Relaxed surfaces of ScNi4Ge (Cccm)

Miller indices refer to the conventional cell with roughly a = 4.7 Å, b = 8.3 Å, c = 7.9 Å. A slab's termination, or an adsorbate's site, needn't be the most stable one. Unless it was free, the lattice is the bulk crystal's, which may come from another functional.

A (110) slab with N added as an adsorbate (8 Ge, 1 N, 32 Ni and 8 Sc atoms), relaxed in RPBE with the first 24 atoms held:
49
Lattice="4.8702 8.1383 0 -4.8702 8.1383 0 0 0 21.8416" pbc="T T F"
Ni 0.226 2.037 6.493
Ni 0.226 6.101 6.493
Ni 0.226 10.175 6.493
Ni 0.226 14.24 6.493
Ge -3.374 8.138 6.764
Ge 1.497 8.138 6.764
Ni -0.968 4.069 7.03
Ni 1.371 4.069 7.041
Ni -0.883 8.138 7.035
Ni 3.987 8.138 7.035
Ni -0.968 12.207 7.03
Ni 1.371 12.207 7.041
Ni -2.224 6.12 7.449
Ni 2.646 6.12 7.449
Ni -2.224 10.156 7.449
Ni 2.646 10.156 7.449
Sc 0.178 2.035 8.976
Ge -2.257 4.069 8.976
Sc 0.178 6.104 8.976
Ni -2.257 8.138 8.976
Ni 2.613 8.138 8.976
Sc 0.178 10.173 8.976
Ge -2.257 12.207 8.976
Sc 0.178 14.242 8.976
Ni -2.278 6.132 10.316
Ni 2.581 6.113 10.334
Ni -2.278 10.145 10.317
Ni 2.581 10.164 10.334
Ni 1.239 8.138 10.866
Ge 3.853 8.138 10.946
Ni 1.338 4.078 11.039
Ni 1.338 12.199 11.039
Ni -1.096 4.059 11.074
Ni -1.096 12.217 11.074
Ni -3.491 8.138 11.295
Ge -1.118 8.138 11.431
Ni 0.09 2.033 11.789
Ni 0.115 6.101 11.76
Ni 0.116 10.175 11.76
Ni 0.09 14.244 11.789
Sc -2.364 5.778 12.823
Sc -2.364 10.499 12.823
Sc 2.509 6.077 13.014
Sc 2.509 10.199 13.015
Ge 0.117 4.074 13.236
Ni 0.745 8.138 13.189
Ni 4.291 8.138 13.196
Ge 0.117 12.203 13.236
N 2.505 8.138 13.769

A (110) slab (8 Ge, 32 Ni and 8 Sc atoms), relaxed in RPBE with the first 24 atoms held:
48
Lattice="4.8702 8.1383 0 -4.8702 8.1383 0 0 0 21.8416" pbc="T T F"
Ni 0.226 2.037 6.493
Ni 0.226 6.101 6.493
Ni 0.226 10.175 6.493
Ni 0.226 14.24 6.493
Ge -3.374 8.138 6.764
Ge 1.497 8.138 6.764
Ni -0.968 4.069 7.03
Ni 1.371 4.069 7.041
Ni -0.883 8.138 7.035
Ni 3.987 8.138 7.035
Ni -0.968 12.207 7.03
Ni 1.371 12.207 7.041
Ni -2.224 6.12 7.449
Ni 2.646 6.12 7.449
Ni -2.224 10.156 7.449
Ni 2.646 10.156 7.449
Sc 0.178 2.035 8.976
Ge -2.257 4.069 8.976
Sc 0.178 6.104 8.976
Ni -2.257 8.138 8.976
Ni 2.613 8.138 8.976
Sc 0.178 10.173 8.976
Ge -2.257 12.207 8.976
Sc 0.178 14.242 8.976
Ni -2.278 6.113 10.31
Ni 2.592 6.112 10.309
Ni -2.278 10.164 10.31
Ni 2.592 10.165 10.309
Ni 1.349 4.07 11.04
Ni 1.349 12.207 11.04
Ni -1.074 4.068 11.074
Ge -1.087 8.138 11.092
Ge 3.788 8.138 11.078
Ni -1.074 12.208 11.073
Ni -3.496 8.138 11.173
Ni 1.373 8.138 11.158
Ni 0.124 2.032 11.807
Ni 0.124 6.106 11.805
Ni 0.124 10.17 11.805
Ni 0.124 14.244 11.807
Sc -2.326 5.844 12.842
Sc 2.543 5.863 12.844
Sc -2.326 10.432 12.842
Sc 2.543 10.414 12.844
Ni -0.041 8.138 13.17
Ni 4.786 8.138 13.169
Ge 0.143 4.07 13.276
Ge 0.143 12.207 13.276
